Relaxed structures: amorphous Ni59N18Nb17P6

A learned potential made each cell by melting and quenching, and DFT then relaxed it at 0 K.

A cell of the glass, with its volume free (N17Nb17Ni58P6), relaxed in r2SCAN:
98
Lattice="10.3532 0 0 0 10.3532 0 0 0 10.3532" pbc="T T T"
Ni 7.77 4.772 0.004
N 2.05 1.83 0.124
Ni 7.123 8.999 0.077
Ni 3.904 6.176 0.175
Nb 3.119 10.213 0.216
Ni 8.972 2.654 0.54
Nb 3.823 2.687 0.679
Ni 6.423 2.667 0.829
Ni 4.879 8.239 0.769
Ni 2.405 7.819 1.136
Ni 5.638 0.345 1.225
Ni 10.021 4.775 1.249
Ni 9.286 0.417 1.315
P 9.096 8.646 1.328
Nb 5.635 5.129 1.677
Ni 7.08 7.314 1.72
Nb 0.787 2.177 1.776
Nb 2.271 5.001 1.822
Ni 0.191 7.13 1.802
Ni 1.077 9.693 1.81
N 3.99 0.933 1.987
P 7.865 3.737 2.026
N 4.007 3.819 2.367
Ni 7.463 9.699 2.407
Ni 3.677 9.411 2.572
Ni 3.87 6.964 2.657
N 0.625 4.086 2.811
Ni 8.29 5.666 2.759
P 5.65 8.533 2.83
Ni 7.863 1.742 2.875
Ni 2.498 0.914 3.2
Nb 4.906 2.06 3.448
Ni 8.935 7.926 3.538
Ni 1.748 8.193 3.547
N 2.552 5.948 3.643
Ni 6.015 6.513 3.819
N 0.97 1.71 3.87
Ni 6.767 4.004 3.928
Nb 0.423 5.868 3.921
Nb 0.059 10.218 4.01
Nb 9.732 3.013 4.242
Nb 4.121 4.771 4.2
N 8.674 1.112 4.538
Ni 4.48 8.267 4.679
Nb 7.229 10.042 4.793
N 5.658 0.955 4.975
N 7.789 8.078 5.102
N 3.866 3.016 5.226
N 9.575 4.863 5.228
Ni 2.598 9.776 5.332
Nb 7.935 6.071 5.352
Ni 2.498 6.471 5.441
Nb 2.111 2.11 5.604
Ni 0.669 7.991 5.694
N 6.995 4.188 5.839
P 4.766 6.414 6.032
N 10.224 9.62 6.001
N 0.143 2.674 6.243
Ni 4.973 10.089 6.186
Nb 5.878 2.588 6.315
Ni 6.283 7.961 6.517
Ni 0.095 5.802 6.583
Nb 9.316 0.97 6.672
Ni 3.677 4.333 6.741
Ni 8.733 8.569 6.713
N 2.383 0.674 6.868
Nb 8.751 3.759 6.92
Ni 3.542 8.108 6.894
N 7.531 1.846 7.23
Ni 6.176 5.135 7.295
Ni 1.185 3.807 7.48
Ni 6.954 0.04 7.723
Ni 2.055 6.244 7.74
Nb 1.165 9.527 7.725
Ni 8.192 6.284 7.982
Ni 3.57 10.187 8.028
Ni 4.436 6.397 8.249
Ni 10.348 7.361 8.254
N 10.209 0.628 8.429
P 4.544 2.959 8.413
Ni 2.587 1.988 8.532
P 7.379 8.252 8.453
Ni 9.871 2.462 8.815
Ni 7.107 2.853 8.792
Ni 5.238 8.755 8.765
Ni 9.852 4.897 9.016
Ni 9.06 9.604 9.043
Ni 3.067 4.518 9.062
Ni 2.863 8.068 9.194
Ni 5.223 1.08 9.273
Ni 5.467 4.487 9.603
Ni 6.358 6.696 9.741
Ni 0.695 0.593 10.042
Ni 7.538 0.894 10.122
Ni 1.225 3.567 10.068
Ni 1.305 6.141 10.071
Ni 0.62 8.527 10.159
Ni 8.929 6.971 10.251

A cell of the glass, with its volume free (N19Nb17Ni60P6), relaxed in r2SCAN:
102
Lattice="10.4517 0 0 0 10.4517 0 0 0 10.4517" pbc="T T T"
Nb 1.937 1.527 0.144
Nb 3.749 9.577 0.303
Ni 9.207 4.649 0.361
Ni 3.23 5.4 0.357
Ni 0.958 8.556 0.378
Ni 6.075 2.117 0.512
Ni 4.836 7.179 0.574
Ni 9.007 8.927 0.729
N 10.297 1.662 0.87
P 7.094 4.126 0.981
N 1.828 10.083 0.997
Ni 8.44 2.291 1.069
Ni 0.772 6.005 1.398
Ni 6.822 8.34 1.427
Ni 4.135 1.504 1.7
Ni 2.74 7.404 1.656
Ni 8.675 6.616 1.891
P 5.613 10.34 1.945
Ni 7.745 0.15 2.029
Ni 2.702 3.582 1.954
Ni 5.106 3.798 1.956
Nb 0.153 0.06 2.235
Nb 0.224 3.257 2.233
N 9.78 5.094 2.16
Ni 6.338 5.932 2.16
P 4.128 5.756 2.285
Ni 2.618 9.586 2.622
Ni 8.182 4.05 2.802
Ni 0.804 7.963 2.894
Ni 4.779 8.403 2.898
Ni 2.217 1.489 3.086
Ni 6.26 1.944 3.219
Ni 8.674 8.672 3.202
Ni 8.664 1.772 3.491
Ni 2.28 5.903 3.494
P 6.795 7.628 3.581
Ni 10.237 5.958 3.731
Ni 4.084 2.671 3.933
N 10.32 9.257 3.884
Nb 4.268 0.169 4.233
Ni 7.83 5.837 4.245
Ni 1.946 3.642 4.267
Ni 5.877 4.144 4.341
Ni 4.888 6.349 4.296
Ni 6.94 0.006 4.445
Ni 0.439 1.822 4.456
Ni 1.362 10.056 4.738
Nb 2.92 8.003 4.902
Ni 9.343 10.428 4.99
Ni 9.868 3.903 5.056
Ni 0.118 8.009 5.228
N 9.182 1.946 5.293
Ni 5.648 8.495 5.29
P 1.057 5.473 5.406
Ni 8.122 8.145 5.487
Ni 2.628 1.5 5.706
Nb 7.489 2.925 5.718
N 2.967 9.988 5.721
N 4.973 5.05 5.789
Ni 5.389 1.47 5.933
N 8.149 4.855 5.863
Ni 3.152 5.637 6.022
Ni 3.964 3.455 6.223
Ni 9.535 6.078 6.173
Nb 6.615 5.995 6.546
Ni 1.546 3.604 6.551
N 3.266 7.47 6.825
N 6.817 8.036 6.888
Nb 7.239 10.086 6.888
Nb 10.417 1.727 7.041
Ni 1.36 7.004 7.103
Ni 9.966 9.423 7.137
N 6.391 2.427 7.422
Nb 3.934 9.375 7.457
N 8.876 0.41 7.734
Ni 8.701 7.519 7.935
N 9.358 3.257 7.971
Ni 5.404 4.02 8.03
Ni 2.597 1.987 8.122
Nb 10.294 5.045 8.341
Ni 2.566 4.402 8.449
N 5.921 10.055 8.445
Nb 3.913 6.413 8.472
N 5.883 5.871 8.577
Ni 1.547 9.923 8.639
Nb 5.019 1.471 8.658
P 0.319 8.098 8.705
N 0.789 1.24 8.88
N 3.272 0.284 8.952
Nb 7.65 3.138 8.981
Nb 6.383 8.064 9.034
Ni 7.682 5.732 9.274
N 4.363 8.149 9.387
Ni 10.18 2.73 9.647
Ni 1.563 6.489 9.592
Nb 9.34 0.318 9.7
N 7.605 1.398 9.994
Ni 9.591 6.943 10.096
Ni 3.835 3.144 10.179
Ni 5.579 4.958 10.24
Ni 6.543 10.252 10.297
Ni 1.35 4.182 10.437

A cell of the glass, with its volume free (N17Nb17Ni58P6), relaxed in r2SCAN:
98
Lattice="10.3403 0 0 0 10.3403 0 0 0 10.3403" pbc="T T T"
N 6.535 2.009 0.237
Ni 4.761 2.693 0.382
Nb 6.655 8.105 0.399
Ni 7.923 3.287 0.484
Ni 10.258 4.027 0.483
Ni 0.079 6.705 0.488
Nb 2.359 8.722 0.596
N 3.754 10.134 0.588
Ni 2.395 3.417 0.789
Ni 2.618 1.144 0.893
Ni 8.267 5.518 0.939
Ni 0.131 1.002 1.024
Ni 2.161 5.877 1.085
Nb 7.909 0.728 1.27
N 6.15 9.851 1.445
Ni 5.65 4.655 1.606
Ni 8.798 7.725 1.707
Ni 6.566 2.508 2.328
Ni 6.639 6.599 2.336
P 1.102 4.316 2.409
Nb 4.104 6.751 2.369
Ni 1.05 7.78 2.466
Ni 4.041 2.164 2.649
Nb 4.49 10.051 2.556
Ni 9.472 3.004 2.709
Ni 3.373 4.455 2.679
Ni 9.874 5.757 2.724
N 2.926 8.561 2.732
Ni 1.635 10.128 2.714
Ni 1.58 2.269 2.867
Ni 7.692 4.588 2.962
Ni 7.114 9.055 2.953
Ni 9.616 9.301 3.104
P 10.164 0.998 3.316
Ni 8.031 0.83 3.829
Ni 5.355 3.874 3.795
Ni 1.804 5.914 3.802
Ni 8.233 7.173 4.051
P 5.856 7.567 4.096
Ni 5.65 1.391 4.237
Ni 2.828 0.981 4.492
Ni 7.774 3.014 4.653
Ni 0.146 7.527 4.682
Ni 4.038 5.77 4.827
Nb 3.188 8.456 4.813
N 4.39 10.294 4.811
Ni 6.616 5.582 4.89
Nb 2.864 3.394 5.017
Nb 9.764 4.863 5.038
Ni 0.752 9.967 5.031
Ni 0.349 2.217 5.086
Ni 8.72 9.32 5.338
Ni 6.188 9.507 5.264
N 1.098 3.881 5.931
Ni 5.768 3.429 6.009
Ni 7.214 1.273 6.238
Ni 5.345 7.351 6.216
N 10.26 6.533 6.268
N 2.081 9.298 6.284
P 7.751 4.367 6.43
N 3.52 6.963 6.418
N 4.043 3.033 6.548
Nb 4.652 1.113 6.619
Nb 1.832 5.81 6.556
Nb 8.231 6.919 6.752
N 6.803 8.397 6.758
Ni 2.014 0.713 6.889
Ni 8.959 2.738 6.922
Ni 9.812 0.574 6.965
Nb 0.453 8.395 7.184
Ni 0.896 2.759 7.477
Ni 6.228 5.249 7.553
Nb 7.785 9.739 7.834
N 6.279 0.866 7.957
Nb 3.373 8.589 7.96
N 3.577 0.299 8.083
Ni 3.977 5.981 8.057
Ni 4.444 3.667 8.226
N 9.088 8.154 8.328
Ni 6.152 7.389 8.42
Nb 6.744 2.758 8.621
Ni 8.521 4.544 8.608
Ni 3.044 1.882 8.942
Ni 2.037 4.419 8.913
N 1.487 8.772 9.031
Ni 0.969 0.352 9.08
P 0.095 5.419 9.108
Ni 1.83 6.804 9.114
Ni 9.374 1.989 9.187
N 5.098 8.611 9.336
Ni 8.411 6.779 9.366
P 1.081 2.433 9.729
Nb 5.405 0.305 9.874
Ni 6.37 5.381 9.86
N 7.776 9.828 9.914
Nb 9.7 9.057 10.074
Ni 4.195 7.207 10.174
Ni 4.046 4.924 10.263

A cell of the glass, with its volume free (N19Nb17Ni60P6), relaxed in r2SCAN:
102
Lattice="10.4879 0 0 0 10.4879 0 0 0 10.4879" pbc="T T T"
Ni 1.112 7.085 0.235
Ni 0.518 0.787 0.537
Ni 8.965 7.541 0.489
Nb 4.758 7.584 0.52
Ni 8.43 10.179 0.635
Ni 9.297 2.538 0.662
N 5.033 5.566 0.706
Ni 5.843 10.129 0.823
Nb 9.117 5.123 0.861
N 4.019 9.771 0.9
N 2.091 1.744 0.97
Nb 5.943 3.79 1.112
N 1.971 4.653 1.116
Ni 6.82 6.351 1.202
P 7.172 8.491 1.305
Ni 7.174 1.594 1.402
Ni 0.014 9.063 1.545
Nb 3.826 1.329 1.778
Nb 0.957 3.121 2.027
Ni 2.575 6.204 2.085
Nb 2.583 9.023 2.098
N 7.397 4.869 2.178
N 4.557 3.164 2.389
Ni 9.176 0.93 2.543
N 3.961 7.601 2.463
N 10.122 4.791 2.591
Ni 10.233 6.741 2.587
Ni 8.529 8.721 2.925
Ni 5.752 8.218 2.96
Ni 6.819 10.409 3.008
Nb 8.341 3.296 3.137
Ni 0.759 0.163 3.299
N 3.349 0.071 3.442
Ni 5.936 2.239 3.408
P 0.215 8.655 3.73
Nb 7.231 6.212 3.937
N 2.663 5.504 4.037
Ni 2.433 1.632 4.076
N 1.164 3.019 4.066
Nb 4.064 4.039 4.148
Ni 1.454 6.999 4.354
Nb 4.051 6.975 4.448
Ni 10.146 2.016 4.502
Ni 7.772 1.277 4.6
Nb 0.004 4.747 4.592
Ni 2.459 9.355 4.614
N 5.443 5.392 4.671
Nb 4.954 0.11 4.842
N 8.381 4.702 4.813
Ni 9.287 7.481 4.886
Ni 7.078 8.918 4.868
Ni 9.426 10.109 4.931
N 4.804 2.115 4.956
N 7.588 7.369 5.82
Ni 1.1 0.556 5.922
Ni 1.467 2.943 5.937
Ni 8.546 3.256 6.011
Ni 2.353 5.175 5.992
Ni 0.646 8.755 6.104
Ni 6.193 2.373 6.183
Ni 3.847 2.93 6.36
Ni 2.649 7.555 6.444
Ni 0.336 6.505 6.527
N 4.492 7.211 6.516
Ni 7.738 0.036 6.696
Nb 8.418 5.706 6.736
N 4.809 10.036 6.78
Nb 4.916 5.242 6.909
Ni 2.943 9.941 6.92
Ni 9.884 1.701 7.065
Nb 5.946 8.449 7.176
Ni 8.568 8.231 7.34
P 9.815 10.003 7.251
Ni 0.18 4.323 7.435
P 2.306 1.624 7.539
P 7.764 1.959 7.725
Ni 4.567 1.106 7.838
Ni 6.955 3.941 7.872
N 6.605 5.811 7.863
Ni 2.476 3.773 8.076
Ni 1.866 5.981 8.291
Ni 1.553 8.291 8.402
Ni 1.003 0.222 8.538
Ni 3.87 7.181 8.557
Ni 4.73 3.367 8.772
Ni 10.107 6.495 8.821
Ni 6.724 0.398 8.943
Ni 0.486 2.553 9.108
Ni 9.077 4.097 9.114
N 5.144 8.525 9.139
Ni 9.111 0.959 9.235
Ni 7.846 6.408 9.178
Ni 9.74 9.04 9.292
Nb 3.661 9.891 9.44
Ni 5.712 5.468 9.46
Ni 7.062 8.609 9.562
Ni 2.808 1.945 9.743
Ni 7.315 2.622 9.809
Ni 0.756 4.655 10.082
Nb 3.257 5.059 10.136
Ni 5.218 1.66 10.23
P 1.243 9.253 10.278

A cell of the glass, with its volume free (N17Nb17Ni58P6), relaxed in r2SCAN:
98
Lattice="10.3377 0 0 0 10.3377 0 0 0 10.3377" pbc="T T T"
Ni 2.448 1.171 0.243
Ni 9.918 5.814 0.179
Ni 8.139 7.77 0.207
N 2.133 8.193 0.413
Ni 3.764 3.23 0.561
Ni 4.627 5.581 0.575
N 9.757 2.16 0.722
N 8.133 9.524 0.728
N 0.692 4.632 1.002
Ni 7.462 5.548 1.091
Nb 9.719 0.188 1.37
Ni 2.391 5.319 1.384
Ni 0.623 7.595 1.425
Ni 5.985 7.597 1.421
Ni 4.485 9.656 1.36
Ni 5.978 3.721 1.545
Ni 1.936 9.617 1.592
Ni 3.463 7.493 1.697
Nb 1.143 2.845 1.829
N 3.079 2.148 1.914
Ni 5.49 1.471 1.978
Nb 8.338 2.873 2.071
Nb 7.014 9.914 2.44
N 8.294 4.855 2.625
N 9.689 7.118 2.699
Ni 5.278 5.814 2.784
N 8.49 0.9 2.874
Nb 0.224 5.245 3.04
Nb 3.252 0.702 3.292
Nb 4.018 3.62 3.274
N 2.169 4.439 3.267
N 6.852 8.089 3.287
N 5.085 10.216 3.302
N 10.081 3.129 3.379
P 0.853 10.268 3.415
Ni 2.226 8.54 3.708
Ni 6.852 4.18 3.805
Ni 2.93 6.086 3.8
Nb 8.065 6.553 3.751
Ni 10.098 8.393 3.932
Ni 7.417 1.737 4.141
Nb 4.905 8.137 4.06
Ni 0.773 1.879 4.417
Ni 9.168 0.186 4.496
N 4.019 2.086 4.656
N 9.854 5.514 5.013
N 3.075 7.557 4.996
Ni 7.333 8.898 5.032
Ni 4.939 5.33 5.072
Ni 2.02 4.118 5.152
Nb 5.466 0.697 5.252
Nb 9.221 3.551 5.251
Nb 1.039 6.82 5.577
Ni 0.976 9.876 5.598
Ni 2.667 1.392 5.81
P 6.928 4.982 5.813
Ni 3.341 9.397 5.948
Ni 6.787 2.738 6.072
Ni 4.263 3.168 6.156
Ni 6.415 7.032 6.265
Ni 9.401 8.485 6.272
Ni 8.794 6.132 6.467
Ni 7.829 0.269 6.628
Ni 10.081 1.457 6.654
Nb 3.865 7.015 6.802
P 1.479 2.871 6.878
Ni 5.644 9.202 6.932
Ni 5.347 4.971 7.408
N 1.94 6.497 7.41
Ni 2.645 4.678 7.509
Ni 4.284 0.752 7.561
Ni 1.463 8.381 7.587
Ni 7.691 4.218 7.654
Ni 1.918 0.403 7.82
Ni 10.02 3.697 7.767
P 10.167 9.856 7.763
Ni 7.611 8.231 7.952
Ni 0.325 5.889 8.133
Ni 8.154 2.016 8.182
Ni 5.651 2.637 8.206
P 6.409 0.52 8.328
Ni 2.981 2.496 8.543
N 4.118 7.582 8.733
Ni 8.248 5.992 8.931
Ni 9.795 7.892 8.887
P 4.149 4.357 9.102
Ni 8.603 10.144 9.234
Nb 0.273 1.79 9.274
Nb 5.951 6.996 9.329
Nb 3.549 9.388 9.385
Nb 2.41 6.64 9.542
Ni 6.364 4.443 9.606
Ni 1.424 4.085 9.709
Ni 0.955 9.571 9.74
Ni 8.738 3.712 9.898
Ni 4.808 1.128 9.953
Ni 6.374 9.525 10.101
Ni 6.95 2.062 10.324

A cell of the glass, with its volume free (N19Nb17Ni60P6), relaxed in r2SCAN:
102
Lattice="10.4951 0 0 0 10.4951 0 0 0 10.4951" pbc="T T T"
Nb 10.142 3.224 0.094
Ni 4.638 8.39 0.098
Ni 8.772 0.442 0.167
N 1.634 3.771 0.159
Ni 8.382 8.601 0.234
Ni 6.573 10.077 0.266
Ni 7.117 2.171 0.398
Ni 1.501 7.403 0.475
Nb 2.414 1.892 0.584
Nb 7.621 4.984 0.561
N 2.91 6.099 0.571
N 10.139 7.974 0.743
Ni 4.468 0.328 0.875
Nb 0.464 9.785 1.24
N 0.462 1.51 1.254
N 8.468 3.2 1.321
Ni 6.251 6.92 1.593
Ni 4.843 2.748 1.711
Ni 2.907 9.343 1.67
Ni 3.813 6.997 1.931
Nb 2.263 4.745 1.959
N 7.957 6.283 2.247
Ni 5.415 9.116 2.226
N 2.982 2.744 2.289
Ni 8.233 9.938 2.27
Ni 6.303 0.906 2.393
Nb 9.244 1.638 2.424
Nb 9.977 6.741 2.386
Ni 7.174 3.318 2.633
N 0.478 5.034 2.672
Ni 5.135 4.905 2.856
Ni 1.216 2.123 2.964
Ni 1.759 7.769 3.021
Nb 4.029 0.756 3.448
Ni 7.765 7.879 3.395
Ni 9.62 4.106 3.522
Ni 1.603 10.125 3.513
Ni 5.429 7.257 3.83
Ni 3.378 3.336 3.961
Nb 7.215 5.479 3.966
Ni 3.664 8.739 3.961
N 0.236 7.63 4.109
N 7.939 9.603 4.082
Ni 5.699 2.609 4.212
Ni 3.365 6.028 4.173
Ni 7.691 1.035 4.434
Ni 6.163 9.638 4.398
Ni 1.037 5.634 4.498
Nb 9.823 9.395 4.652
Ni 10.064 2.098 4.83
P 8.018 3.154 4.798
N 4.469 10.031 5.048
Ni 1.927 1.518 5.07
Ni 9.32 6.706 5.055
N 1.231 10.274 5.378
Ni 4.726 4.335 5.527
Ni 1.608 7.845 5.534
P 5.171 6.362 5.73
Ni 3.999 2.074 5.949
Ni 9.763 4.405 5.933
Nb 1.856 3.818 5.978
Ni 6.933 7.41 6.259
Ni 6.343 2.188 6.487
Ni 7.017 4.559 6.452
Nb 2.933 9.996 6.518
Ni 3.075 6.097 6.557
Ni 7.837 0.168 6.677
Ni 5.584 9.843 6.652
N 9.389 9.775 6.669
Ni 8.656 2.527 6.789
Nb 0.199 0.758 6.976
P 8.609 6.005 7.005
N 2.835 8.04 6.963
Ni 0.532 6.14 7.1
Ni 9.223 8.043 7.11
P 4.892 1.197 7.699
Ni 0.415 3.169 7.92
Nb 4.434 3.961 7.905
N 2.345 3.63 7.972
Nb 4.638 7.719 7.965
N 1.762 0.053 8.226
Ni 2.668 1.785 8.162
Ni 1.355 8.617 8.238
N 3.825 5.846 8.423
Ni 7.061 8.824 8.406
Ni 8.935 4.436 8.497
Ni 6.888 5.974 8.495
Ni 9.267 9.856 8.649
Ni 6.925 0.852 8.725
Ni 6.831 3.308 8.691
N 1.033 6.88 8.837
Ni 9.019 1.927 8.912
Ni 4.88 9.989 8.969
Nb 2.11 5.296 9.316
Nb 9.616 6.972 9.35
Ni 0.556 0.809 9.566
Ni 4.783 1.936 9.721
Ni 2.643 10.063 9.87
P 6.585 7.494 10.03
Ni 4.852 5.907 10.137
N 9.494 5.161 10.205
P 5.49 3.827 10.399
